Relaxed structures from a DFT study of these cases:
- tetrakis(ethylmethylamido)hafnium adsorbed on a full inhibitor layer of butylphosphonic acid (bound by BuPO3H2 + OH* → PC4H10O3* + H2O; 3.3 per nm²) on amorphous HfO2 with 6.7 OH per nm²
- the reaction [C4H10O3P]H* + Hf(NEtMe)4 → [C4H10O3P]Hf(NEtMe)3* + HNEtMe (Hf(NEtMe)4 = tetrakis(ethylmethylamido)hafnium) at a full inhibitor layer of butylphosphonic acid (bound by BuPO3H2 + OH* → PC4H10O3* + H2O; 3.3 per nm²) on amorphous HfO2 with 6.7 OH per nm²
- the reaction Hf(NEtMe)4 → HfC12H32N4(H)* (in which the surface's O-H bond parts, with what it took from the surface in brackets; Hf(NEtMe)4 = tetrakis(ethylmethylamido)hafnium) at a full inhibitor layer of butylphosphonic acid (bound by BuPO3H2 + OH* → PC4H10O3* + H2O; 3.3 per nm²) on amorphous HfO2 with 6.7 OH per nm²
- the reaction O-H* + Hf(NEtMe)4 → O-Hf(NEtMe)3* + HNEtMe (Hf(NEtMe)4 = tetrakis(ethylmethylamido)hafnium) at a full inhibitor layer of butylphosphonic acid (bound by BuPO3H2 + OH* → PC4H10O3* + H2O; 3.3 per nm²) on amorphous HfO2 with 6.7 OH per nm²
- tetrakis(ethylmethylamido)hafnium adsorbed on a full inhibitor layer of butylphosphonic acid (bound by BuPO3H2 + OH* → PC4H10O3* + H2O; 3.3 per nm²), less one molecule per cell, on amorphous HfO2 with 6.7 OH per nm²
- the reaction Hf(NEtMe)4 → HfC12H32N4(H)* (in which the surface's O-H bond parts, with what it took from the surface in brackets; Hf(NEtMe)4 = tetrakis(ethylmethylamido)hafnium) at a full inhibitor layer of butylphosphonic acid (bound by BuPO3H2 + OH* → PC4H10O3* + H2O; 3.3 per nm²), less one molecule per cell, on amorphous HfO2 with 6.7 OH per nm²
- the reaction O-H* + Hf(NEtMe)4 → O-Hf(NEtMe)3* + HNEtMe (Hf(NEtMe)4 = tetrakis(ethylmethylamido)hafnium) at a full inhibitor layer of butylphosphonic acid (bound by BuPO3H2 + OH* → PC4H10O3* + H2O; 3.3 per nm²), less one molecule per cell, on amorphous HfO2 with 6.7 OH per nm²
- the reaction [C4H9O3P]H* + Hf(NEtMe)4 → [C4H9O3P]Hf(NEtMe)3* + HNEtMe (Hf(NEtMe)4 = tetrakis(ethylmethylamido)hafnium) at a full inhibitor layer of butylphosphonic acid (bound by BuPO3H2 + OH* → PC4H10O3* + H2O; 3.3 per nm²), less one molecule per cell, on amorphous HfO2 with 6.7 OH per nm²

They can include metastable forms and reference structures, such as a clean host or a free molecule. Learned potentials proposed many of the starting structures, and made any amorphous part.

A slab (C28H82Hf29N4O71P4), relaxed in r2SCAN+rVV10 with the first 49 atoms held:
218
Lattice="11.0452 0 0 -0.3012 10.8186 0 0 0 35" pbc="T T F"
H 3.936 6.808 6
O 4.147 7.473 6.655
H 0.503 1.544 7.021
H 2.618 3.776 7.005
O 1.034 0.885 7.479
O 1.971 3.436 7.627
H 6.892 8.544 7.691
O 1.544 9.102 7.87
O 9.528 8.735 8.066
Hf 3.057 7.979 8.209
H 4.377 10.627 8.22
O 2.018 6.307 8.3
O 4.565 9.685 8.312
O 6.901 8.257 8.61
Hf -0.088 9.996 8.559
O 10.165 4.413 8.75
Hf 2.333 1.742 8.914
O 4.261 1.958 8.916
Hf 1.026 4.792 8.981
H 6.879 6.044 8.958
O 9.872 0.572 9.287
O 6.962 5.309 9.578
O 7.571 2.533 9.751
Hf 8.725 8.243 9.782
O 1.72 0.124 9.932
Hf 5.617 9.168 10.042
O 1.548 3.061 10.13
Hf 8.717 4.309 10.109
O 3.958 7.954 10.117
Hf 5.618 2.347 10.356
O 9.403 6.454 10.389
O 10.53 9.066 10.431
O 5.564 0.263 10.567
Hf 8.797 1.012 10.78
O 7.66 9.826 10.836
O 0.983 5.385 10.872
O 5.046 4.194 10.951
O 6.887 7.56 10.973
O 9.74 2.813 11.216
Hf 6.206 5.764 11.69
O 1.466 8.172 11.661
Hf 0.733 10.249 11.7
Hf -0.152 6.857 11.828
Hf 0.517 3.438 11.92
O 7.726 4.499 11.956
O 4.279 2.079 12.061
O 6.846 1.814 12.203
Hf 3.387 7.977 12.179
O 5.192 9.052 12.168
O 9.939 0.153 12.27
O 0.981 1.448 12.309
O 4.202 6.095 12.368
O 10.355 5.022 12.647
O 2.815 10.143 12.575
Hf 5.153 0.304 12.671
Hf 7.395 8.706 12.726
Hf 4.017 4.007 12.76
O 9.408 8.077 12.76
O 2.134 3.764 13.184
O 6.744 6.885 13.397
O 6.684 10.458 13.5
Hf 7.442 3.096 13.649
O 0.439 9.872 13.693
O 0.371 6.874 13.943
Hf 10.82 1.052 13.96
O 5.618 4.083 13.964
O 8.875 1.752 14.226
O 0 3.112 14.199
O 3.083 8.033 14.24
O 8.204 4.869 14.499
O 4.398 0.26 14.563
Hf 10.21 5.064 14.681
Hf 10.176 8.551 14.72
Hf 2.254 10.074 14.718
O 7.972 8.754 14.787
O 1.632 1.109 15.026
H 4.74 6.994 14.965
Hf 7.937 0.15 15.134
O 6.575 1.807 15.132
O 3.248 5.101 15.052
Hf 1.86 3.313 15.26
Hf 7.406 6.665 15.311
Hf 1.925 6.806 15.419
O 9.667 10.525 15.414
O 5.315 6.585 15.63
O 3.779 2.729 15.702
O 9.492 6.813 15.709
O 0.879 5.084 15.788
O 0.955 8.619 15.802
Hf 4.949 4.497 16.06
Hf 4.992 1.177 16.308
O 9.597 3.897 16.485
O 6.891 5.144 16.684
O 3.251 10.113 16.691
O 6.307 10.569 16.693
H 10.114 0.831 16.763
H 7.549 4.443 16.812
H 6.298 9.641 16.988
O 0.788 2.798 17.082
O 7.267 7.913 17.175
O 9.676 1.497 17.348
O 5.761 2.873 17.327
P 10.348 2.954 17.401
H 9.462 6.678 17.385
O 2.539 6.923 17.381
H 1.275 0.66 17.805
O 4.079 4.965 17.849
H 0.857 9.744 18.123
H 5.407 2.968 18.219
P 3.047 10.493 18.188
O 4.144 0.981 18.285
O 9.199 6.745 18.35
P 3.407 6.216 18.431
P 7.884 7.59 18.516
C 1.299 10.682 18.482
H 8.094 4.337 18.737
H 8.902 9.713 18.706
O 4.454 7.191 18.979
H 3.978 8.503 19.024
H 8.031 2.616 19.053
C 10.026 3.455 19.086
H 10.498 4.433 19.23
H 5.945 6.891 19.235
O 3.593 9.473 19.197
H 6.501 10.176 19.278
C 8.52 3.548 19.357
H 1.829 4.744 19.366
O 6.941 6.768 19.435
C 8.355 9.068 19.405
H 0.629 6.887 19.589
H 1.688 2.254 19.737
H 10.51 2.744 19.761
C 2.362 5.617 19.759
C 1.191 0.173 19.922
H 0.097 0.265 19.944
C 7.187 9.818 20.05
H 9.074 8.743 20.162
H 8.537 0.864 20.256
H 6.185 4.559 20.324
C 1.382 6.631 20.344
C 1.809 1.453 20.475
H 3.045 5.247 20.534
H 2.891 1.324 20.586
H 1.907 7.562 20.59
H 1.141 10.146 20.571
H 6.619 9.124 20.678
H 6.24 2.868 20.839
C 8.172 3.857 20.806
C 7.954 0.187 20.891
C 6.663 3.862 21.016
H 8.587 4.835 21.075
H 7.069 0.749 21.207
H 0.264 5.105 21.377
H 9.844 7.106 21.402
H 8.642 3.123 21.473
H 4.484 7.451 21.466
C 0.698 6.088 21.596
H 0.115 1.988 21.729
C 1.199 1.864 21.807
H 6.681 6.598 21.875
H 9.41 10.137 21.857
H 6.401 4.164 22.031
C 10.658 7.014 22.126
H 3.779 9.703 22.12
C 8.468 10.623 22.12
H 1.617 2.809 22.157
H 0.008 8.016 22.319
H 1.455 5.912 22.371
C 4.289 7.639 22.533
H 1.384 1.111 22.579
H 9.017 0.687 22.714
H 4.256 3.684 22.687
H 3.252 7.334 22.713
H 5.438 9.489 22.667
H 4.012 1.941 22.79
C 4.414 9.138 22.807
H 7.91 9.938 22.764
C 6.555 6.865 22.931
H 10.226 6.64 23.057
H 6.997 7.861 23.076
N 5.162 6.805 23.345
C 4.195 2.839 23.382
H 6.3 2.425 23.508
H 7.159 6.165 23.523
H 4.12 9.372 23.834
H 3.327 2.991 24.027
H 0.892 3.975 23.952
C 5.473 2.695 24.188
H 1.376 7.017 24.62
H 5.37 1.841 24.879
H 7.901 3.53 24.884
N 5.814 3.896 24.924
H -0.019 5.131 24.929
C 0.616 4.243 24.973
Hf 4.755 5.666 24.977
H 2.939 7.612 25.168
N 2.743 5.517 25.305
H 6.45 8.234 25.274
H 0.018 3.431 25.395
C 2.169 6.851 25.363
C 7.087 3.729 25.601
C 1.86 4.492 25.821
H 2.427 3.561 25.917
H 7.349 4.627 26.165
H 7.067 2.881 26.304
C 6.428 7.927 26.32
H 1.752 7.072 26.359
N 5.631 6.729 26.493
H 7.468 7.776 26.654
H 1.539 4.759 26.844
H 6.025 8.767 26.906
H 5.01 4.281 27.582
H 3.648 5.368 27.903
C 5.576 6.355 27.895
C 4.687 5.152 28.162
H 6.597 6.14 28.259
H 5.221 7.208 28.497
H 4.724 4.877 29.217

A slab (C28H82Hf29N4O71P4), relaxed in r2SCAN+rVV10 with the first 49 atoms held:
218
Lattice="11.0452 0 0 -0.3012 10.8186 0 0 0 35" pbc="T T F"
H 3.936 6.808 6
O 4.147 7.473 6.655
H 0.503 1.544 7.021
H 2.618 3.776 7.005
O 1.034 0.885 7.479
O 1.971 3.436 7.627
H 6.892 8.544 7.691
O 1.544 9.102 7.87
O 9.528 8.735 8.066
Hf 3.057 7.979 8.209
H 4.377 10.627 8.22
O 2.018 6.307 8.3
O 4.565 9.685 8.312
O 6.901 8.257 8.61
Hf -0.088 9.996 8.559
O 10.165 4.413 8.75
Hf 2.333 1.742 8.914
O 4.261 1.958 8.916
Hf 1.026 4.792 8.981
H 6.879 6.044 8.958
O 9.872 0.572 9.287
O 6.962 5.309 9.578
O 7.571 2.533 9.751
Hf 8.725 8.243 9.782
O 1.72 0.124 9.932
Hf 5.617 9.168 10.042
O 1.548 3.061 10.13
Hf 8.717 4.309 10.109
O 3.958 7.954 10.117
Hf 5.618 2.347 10.356
O 9.403 6.454 10.389
O 10.53 9.066 10.431
O 5.564 0.263 10.567
Hf 8.797 1.012 10.78
O 7.66 9.826 10.836
O 0.983 5.385 10.872
O 5.046 4.194 10.951
O 6.887 7.56 10.973
O 9.74 2.813 11.216
Hf 6.206 5.764 11.69
O 1.466 8.172 11.661
Hf 0.733 10.249 11.7
Hf -0.152 6.857 11.828
Hf 0.517 3.438 11.92
O 7.726 4.499 11.956
O 4.279 2.079 12.061
O 6.846 1.814 12.203
Hf 3.387 7.977 12.179
O 5.192 9.052 12.168
O 9.942 0.153 12.267
O 0.982 1.449 12.308
O 4.203 6.095 12.369
O 10.355 5.022 12.646
O 2.816 10.144 12.574
Hf 5.153 0.303 12.672
Hf 7.396 8.704 12.727
Hf 4.017 4.007 12.76
O 9.407 8.077 12.76
O 2.134 3.763 13.182
O 6.744 6.884 13.397
O 6.686 10.456 13.498
Hf 7.444 3.094 13.649
O 0.439 9.872 13.693
O 0.369 6.875 13.942
Hf 10.821 1.053 13.96
O 5.617 4.077 13.966
O 8.877 1.752 14.225
O 0 3.113 14.199
O 3.083 8.034 14.239
O 8.203 4.869 14.499
O 4.4 0.255 14.566
Hf 10.21 5.064 14.682
Hf 10.176 8.549 14.722
Hf 2.252 10.077 14.722
O 7.97 8.751 14.792
O 1.628 1.11 15.026
H 4.742 6.99 14.963
Hf 7.938 0.147 15.134
O 6.577 1.803 15.132
O 3.249 5.092 15.051
Hf 1.861 3.315 15.263
Hf 7.405 6.665 15.316
Hf 1.927 6.807 15.416
O 9.668 10.524 15.412
O 5.315 6.58 15.628
O 3.775 2.722 15.718
O 9.491 6.812 15.712
O 0.88 5.087 15.788
O 0.954 8.617 15.803
Hf 4.953 4.49 16.058
Hf 4.999 1.171 16.312
O 9.597 3.895 16.486
O 6.894 5.141 16.685
O 3.231 10.132 16.695
O 6.314 10.562 16.692
H 10.124 0.83 16.759
H 7.555 4.443 16.806
H 6.313 9.637 16.996
O 0.792 2.809 17.085
O 7.254 7.906 17.192
O 9.688 1.493 17.347
O 5.769 2.869 17.324
P 10.349 2.953 17.403
H 9.45 6.668 17.388
O 2.561 6.927 17.365
H 1.318 0.743 17.82
O 4.093 4.965 17.848
H 5.421 2.964 18.219
H 0.828 9.842 18.177
P 3.051 10.498 18.199
O 4.2 0.954 18.302
P 3.409 6.212 18.425
O 9.182 6.722 18.352
P 7.885 7.594 18.529
C 1.317 10.766 18.509
H 8.069 4.283 18.713
H 8.932 9.711 18.663
O 4.443 7.184 19.001
H 3.965 8.473 19.027
H 8.038 2.567 19.062
C 10.016 3.449 19.089
H 10.466 4.437 19.229
O 3.549 9.442 19.191
H 1.798 4.738 19.283
H 5.955 6.906 19.282
H 6.586 10.248 19.347
C 8.507 3.514 19.35
C 8.406 9.075 19.387
O 6.948 6.806 19.485
H 0.604 6.868 19.548
C 2.332 5.593 19.714
H 1.777 2.375 19.751
H 10.513 2.751 19.768
C 1.239 0.306 19.948
H 0.151 0.447 19.981
H 9.154 8.742 20.113
C 7.285 9.847 20.087
H 8.706 0.851 20.319
H 6.157 4.512 20.255
C 1.351 6.601 20.305
H 3.007 1.405 20.512
C 1.925 1.564 20.473
H 2.993 5.19 20.491
H 1.875 7.529 20.567
H 1.155 10.278 20.611
H 6.717 9.155 20.719
H 6.218 2.84 20.833
C 8.142 3.847 20.79
C 8.123 0.17 20.95
C 6.629 3.844 20.98
H 8.545 4.833 21.045
H 7.272 0.751 21.321
H 0.236 5.058 21.317
H 9.791 7.034 21.342
H 8.611 3.127 21.473
C 0.657 6.044 21.545
H 4.771 7.801 21.507
H 9.599 10.05 21.808
H 3.021 10.115 21.817
C 1.421 1.97 21.85
H 0.336 2.121 21.854
H 4.786 10.111 21.903
H 6.347 4.179 21.978
C 10.607 6.961 22.066
C 8.668 10.524 22.129
H 1.885 2.9 22.189
H -0.053 7.969 22.243
H 1.409 5.877 22.326
H 4.472 6.277 22.328
C 4.676 7.338 22.49
C 3.873 10.251 22.499
H 1.649 1.201 22.592
H 2.613 7.893 22.743
H 8.121 9.803 22.744
H 4.167 0.486 22.821
H 9.246 0.545 22.771
H 10.184 6.598 23.005
H 5.635 7.425 23.008
C 3.559 7.981 23.307
H 1.013 9.805 23.512
H 7.712 2.453 23.62
N 3.792 9.369 23.648
H 6.534 0.302 23.868
H 5.987 2.75 23.893
H 3.416 7.423 24.239
C 6.902 2.364 24.348
H 10.518 9.5 24.33
H 0.409 1.075 24.518
C 0.514 9.786 24.484
C 6.702 0.909 24.764
H 0.987 9.002 25.085
C 0.897 0.325 25.162
H 7.634 0.532 25.221
H 1.895 2.803 25.168
H 7.151 2.997 25.2
Hf 3.63 10.37 25.405
N 2.256 0.736 25.457
H 5.547 8.052 25.475
N 5.589 0.707 25.67
C 2.287 2.109 25.928
H 0.301 0.306 26.092
H 3.307 2.42 26.162
C 5.715 8.182 26.549
H 6.17 9.163 26.701
H 1.675 2.243 26.833
H 6.431 7.422 26.864
N 3.409 9.01 26.922
C 5.808 1.268 26.99
H 5.82 2.367 26.995
H 4.024 7.027 27.213
C 4.419 8.051 27.332
H 6.762 0.925 27.421
H 1.463 9.613 27.442
H 1.769 7.877 27.644
H 5.012 0.956 27.675
C 2.216 8.879 27.735
H 4.633 8.166 28.408
H 2.435 9.036 28.802

A slab (C28H82Hf29N4O71P4), relaxed in r2SCAN+rVV10 with the first 49 atoms held:
218
Lattice="11.0452 0 0 -0.3012 10.8186 0 0 0 35" pbc="T T F"
H 3.936 6.808 6
O 4.147 7.473 6.655
H 0.503 1.544 7.021
H 2.618 3.776 7.005
O 1.034 0.885 7.479
O 1.971 3.436 7.627
H 6.892 8.544 7.691
O 1.544 9.102 7.87
O 9.528 8.735 8.066
Hf 3.057 7.979 8.209
H 4.377 10.627 8.22
O 2.018 6.307 8.3
O 4.565 9.685 8.312
O 6.901 8.257 8.61
Hf -0.088 9.996 8.559
O 10.165 4.413 8.75
Hf 2.333 1.742 8.914
O 4.261 1.958 8.916
Hf 1.026 4.792 8.981
H 6.879 6.044 8.958
O 9.872 0.572 9.287
O 6.962 5.309 9.578
O 7.571 2.533 9.751
Hf 8.725 8.243 9.782
O 1.72 0.124 9.932
Hf 5.617 9.168 10.042
O 1.548 3.061 10.13
Hf 8.717 4.309 10.109
O 3.958 7.954 10.117
Hf 5.618 2.347 10.356
O 9.403 6.454 10.389
O 10.53 9.066 10.431
O 5.564 0.263 10.567
Hf 8.797 1.012 10.78
O 7.66 9.826 10.836
O 0.983 5.385 10.872
O 5.046 4.194 10.951
O 6.887 7.56 10.973
O 9.74 2.813 11.216
Hf 6.206 5.764 11.69
O 1.466 8.172 11.661
Hf 0.733 10.249 11.7
Hf -0.152 6.857 11.828
Hf 0.517 3.438 11.92
O 7.726 4.499 11.956
O 4.279 2.079 12.061
O 6.846 1.814 12.203
Hf 3.387 7.977 12.179
O 5.192 9.052 12.168
O 9.94 0.153 12.268
O 0.98 1.449 12.308
O 4.203 6.095 12.37
O 10.354 5.022 12.646
O 2.815 10.144 12.574
Hf 5.153 0.304 12.672
Hf 7.396 8.705 12.727
Hf 4.016 4.007 12.76
O 9.407 8.077 12.762
O 2.133 3.762 13.184
O 6.744 6.884 13.396
O 6.686 10.455 13.5
Hf 7.445 3.095 13.648
O 0.438 9.872 13.693
O 0.37 6.872 13.942
Hf 10.82 1.053 13.959
O 5.618 4.077 13.965
O 8.876 1.751 14.227
O -0.002 3.113 14.199
O 3.084 8.033 14.239
O 8.203 4.87 14.499
O 4.4 0.254 14.565
Hf 10.21 5.064 14.681
Hf 10.176 8.549 14.723
Hf 2.252 10.075 14.72
O 7.97 8.751 14.793
O 1.629 1.109 15.027
O 3.249 5.094 15.05
H 4.741 6.988 14.961
Hf 7.938 0.146 15.135
O 6.575 1.802 15.13
Hf 1.86 3.312 15.261
Hf 7.405 6.666 15.314
Hf 1.927 6.804 15.415
O 9.668 10.523 15.414
O 5.315 6.578 15.626
O 3.776 2.723 15.715
O 9.491 6.812 15.714
O 0.88 5.084 15.789
O 0.955 8.617 15.801
Hf 4.954 4.491 16.056
Hf 4.999 1.173 16.309
O 9.591 3.894 16.486
O 6.894 5.142 16.684
O 3.231 10.125 16.694
O 6.316 10.566 16.697
H 10.114 0.823 16.752
H 7.558 4.447 16.807
H 6.316 9.641 17.001
O 0.784 2.801 17.081
O 7.251 7.906 17.191
O 9.676 1.49 17.339
O 5.769 2.87 17.323
P 10.342 2.948 17.398
H 9.438 6.651 17.39
O 2.558 6.926 17.367
H 1.311 0.745 17.823
O 4.092 4.962 17.845
H 5.416 2.964 18.215
H 0.825 9.838 18.157
P 3.047 10.5 18.194
O 4.19 0.959 18.298
P 3.402 6.204 18.426
O 9.161 6.692 18.352
P 7.874 7.58 18.529
C 1.311 10.76 18.503
H 8.055 4.255 18.733
H 8.959 9.677 18.671
O 4.43 7.174 19.014
H 3.951 8.487 19.03
H 8.046 2.541 19.098
C 10.017 3.441 19.086
H 10.459 4.433 19.219
O 3.549 9.451 19.193
H 1.783 4.725 19.257
H 5.929 6.904 19.277
H 6.628 10.273 19.341
C 8.511 3.495 19.369
C 8.416 9.052 19.391
O 6.927 6.802 19.48
H 0.591 6.848 19.565
C 2.32 5.569 19.704
H 1.776 2.35 19.781
H 10.528 2.749 19.763
C 1.23 0.279 19.946
H 0.143 0.423 19.979
H 9.153 8.702 20.122
C 7.306 9.845 20.086
H 6.178 4.52 20.347
C 1.343 6.571 20.313
H 8.757 0.827 20.354
H 3.001 1.363 20.529
C 1.919 1.527 20.491
H 2.978 5.15 20.474
H 1.868 7.495 20.583
H 1.143 10.241 20.596
H 6.712 9.161 20.703
C 8.175 3.836 20.814
H 6.248 2.834 20.885
C 8.161 0.144 20.97
C 6.668 3.833 21.042
H 8.582 4.825 21.053
H 7.318 0.732 21.349
H 0.229 5.019 21.312
H 9.795 7.007 21.376
H 8.663 3.122 21.49
H 4.828 7.741 21.51
C 0.657 6 21.551
H 3.02 10.032 21.834
H 9.622 9.987 21.816
C 1.413 1.914 21.872
H 0.33 2.076 21.873
H 4.786 10.058 21.906
H 6.414 4.147 22.056
C 10.615 6.915 22.093
C 8.695 10.464 22.144
H 1.885 2.833 22.229
H 1.414 5.819 22.323
H 4.559 6.212 22.331
H -0.037 7.917 22.285
C 4.741 7.278 22.493
C 3.876 10.179 22.51
H 1.629 1.13 22.602
H 2.668 7.795 22.744
H 8.138 9.735 22.741
H 4.155 0.412 22.838
H 9.28 0.468 22.805
H 10.195 6.539 23.028
H 5.699 7.385 23.011
C 3.612 7.899 23.31
H 1.033 9.733 23.529
H 7.757 2.324 23.628
N 3.82 9.29 23.655
H 6.541 0.201 23.873
H 6.048 2.669 23.938
H 3.478 7.336 24.241
H 10.534 9.427 24.34
C 6.959 2.25 24.371
H 0.435 1 24.548
C 0.531 9.709 24.5
C 6.727 0.797 24.774
H 0.999 8.917 25.096
C 0.919 0.242 25.187
H 7.652 0.394 25.224
H 1.937 2.717 25.213
H 7.245 2.866 25.225
Hf 3.652 10.275 25.419
N 2.28 0.644 25.483
H 5.586 7.967 25.468
N 5.612 0.608 25.681
C 2.325 2.011 25.965
H 0.323 0.22 26.118
H 3.351 2.308 26.196
C 5.756 8.084 26.543
H 6.215 9.062 26.707
H 6.471 7.318 26.85
H 1.72 2.145 26.875
N 3.443 8.897 26.919
C 5.834 1.166 27.001
H 5.859 2.265 27.008
H 4.071 6.919 27.206
C 4.46 7.945 27.326
H 6.783 0.812 27.436
H 1.491 9.484 27.44
H 1.804 7.745 27.616
H 5.032 0.861 27.684
C 2.247 8.749 27.725
H 4.673 8.058 28.403
H 2.46 8.89 28.796

A slab (C16H50Hf28O71P4), relaxed in r2SCAN+rVV10 with the first 49 atoms held:
169
Lattice="11.0452 0 0 -0.3012 10.8186 0 0 0 32.5" pbc="T T F"
H 3.936 6.808 6
O 4.147 7.473 6.655
H 0.503 1.544 7.021
H 2.618 3.776 7.005
O 1.034 0.885 7.479
O 1.971 3.436 7.627
H 6.892 8.544 7.691
O 1.544 9.102 7.869
O 9.528 8.735 8.066
Hf 3.057 7.979 8.209
H 4.377 10.627 8.22
O 2.018 6.307 8.3
O 4.565 9.685 8.312
O 6.901 8.257 8.61
Hf -0.088 9.996 8.559
O 10.165 4.413 8.75
Hf 2.333 1.742 8.914
O 4.261 1.958 8.916
Hf 1.026 4.792 8.981
H 6.879 6.044 8.958
O 9.872 0.572 9.287
O 6.962 5.309 9.578
O 7.571 2.533 9.751
Hf 8.725 8.243 9.782
O 1.72 0.124 9.932
Hf 5.617 9.168 10.042
O 1.548 3.061 10.13
Hf 8.717 4.309 10.109
O 3.958 7.954 10.117
Hf 5.618 2.347 10.356
O 9.403 6.454 10.389
O 10.53 9.066 10.431
O 5.564 0.263 10.567
Hf 8.797 1.012 10.78
O 7.66 9.826 10.836
O 0.983 5.385 10.872
O 5.046 4.194 10.951
O 6.887 7.56 10.973
O 9.74 2.813 11.216
Hf 6.206 5.764 11.69
O 1.466 8.172 11.661
Hf 0.733 10.249 11.7
Hf -0.152 6.857 11.828
Hf 0.517 3.438 11.92
O 7.726 4.499 11.956
O 4.279 2.079 12.061
O 6.846 1.814 12.203
Hf 3.387 7.977 12.179
O 5.192 9.052 12.168
O 9.945 0.154 12.26
O 0.985 1.451 12.307
O 4.206 6.094 12.375
O 10.349 5.022 12.65
O 2.819 10.144 12.572
Hf 5.155 0.303 12.67
Hf 7.392 8.703 12.734
Hf 4.019 4.004 12.761
O 9.405 8.087 12.757
O 2.133 3.77 13.186
O 6.763 6.879 13.405
O 6.68 10.457 13.515
Hf 7.441 3.089 13.651
O 0.442 9.875 13.687
O 0.393 6.871 13.919
Hf 10.814 1.048 13.951
O 5.614 4.07 13.973
O 8.867 1.738 14.226
O -0.007 3.104 14.194
O 3.097 8.039 14.236
O 8.191 4.842 14.521
O 4.398 0.266 14.563
Hf 10.204 5.067 14.685
Hf 10.175 8.543 14.717
Hf 2.251 10.075 14.712
O 7.955 8.753 14.81
O 1.626 1.108 15.023
H 4.775 6.963 14.984
O 3.255 5.095 15.064
Hf 7.93 0.146 15.155
O 6.576 1.815 15.159
Hf 1.848 3.304 15.254
Hf 7.445 6.676 15.332
Hf 1.927 6.805 15.388
O 9.667 10.512 15.399
O 5.352 6.545 15.64
O 9.499 6.812 15.631
O 3.77 2.733 15.708
O 0.879 5.076 15.786
O 0.957 8.617 15.788
Hf 4.944 4.486 16.065
Hf 4.978 1.173 16.313
O 9.571 3.876 16.501
H 10.109 0.775 16.69
H 7.646 4.383 16.67
O 6.971 5.084 16.735
O 3.225 10.13 16.687
O 6.297 10.585 16.724
O 0.763 2.779 17.071
H 6.271 9.68 17.073
O 7.262 7.828 17.22
O 9.652 1.449 17.259
O 2.598 6.965 17.31
O 5.719 2.871 17.358
P 10.318 2.899 17.385
H 1.218 0.74 17.889
O 4.154 5.044 17.867
H 0.785 9.801 18.003
H 5.306 2.951 18.226
H 7.323 5.544 18.182
P 2.986 10.526 18.174
O 4.055 1.028 18.268
P 3.279 6.173 18.438
C 1.237 10.687 18.468
H 1.406 4.805 18.643
H 9.788 7.977 18.591
H 7.863 3.121 18.694
P 7.508 7.591 18.696
O 7.651 6.062 18.993
H 8.916 9.453 18.996
C 9.998 3.334 19.092
H 10.197 4.407 19.152
C 9.006 8.388 19.241
H 3.67 8.517 19.157
O 3.576 9.549 19.2
O 4.059 7.133 19.322
C 1.981 5.379 19.376
H 8.77 0.891 19.47
C 8.554 3.027 19.538
H 5.487 7.701 19.485
H 6.322 1.294 19.618
H 1.123 7.35 19.604
O 6.376 8.179 19.58
H 10.723 2.83 19.739
C 0.85 10.815 19.942
H 0.063 0.119 20.001
H 1.69 2.077 20.115
H 2.442 4.653 20.051
H 0.073 6.059 20.135
C 1.116 6.393 20.138
C 8.391 1.647 20.163
H 8.247 3.788 20.261
C 6.943 1.334 20.515
H 1.087 9.88 20.461
H 2.908 0.977 20.71
C 1.827 1.148 20.68
C 9.36 8.19 20.721
H 10.43 8.379 20.832
H 6.851 0.367 21.011
H 9.208 7.141 21
H 9.018 1.593 21.061
H 6.527 2.096 21.18
H 8.756 10.135 21.383
C 1.566 6.593 21.584
H 2.643 6.785 21.599
H 7.541 8.901 21.639
C 8.613 9.096 21.692
H 1.088 7.489 21.992
C 1.29 1.295 22.097
H 0.222 1.533 22.093
H 1.674 4.478 22.096
H 0.139 5.243 22.498
C 1.221 5.4 22.467
H 1.805 2.082 22.648
H 1.415 0.364 22.655
C 9.115 8.915 23.118
H 10.181 9.146 23.19
H 1.568 5.544 23.491
H 8.976 7.886 23.457
H 8.585 9.569 23.812
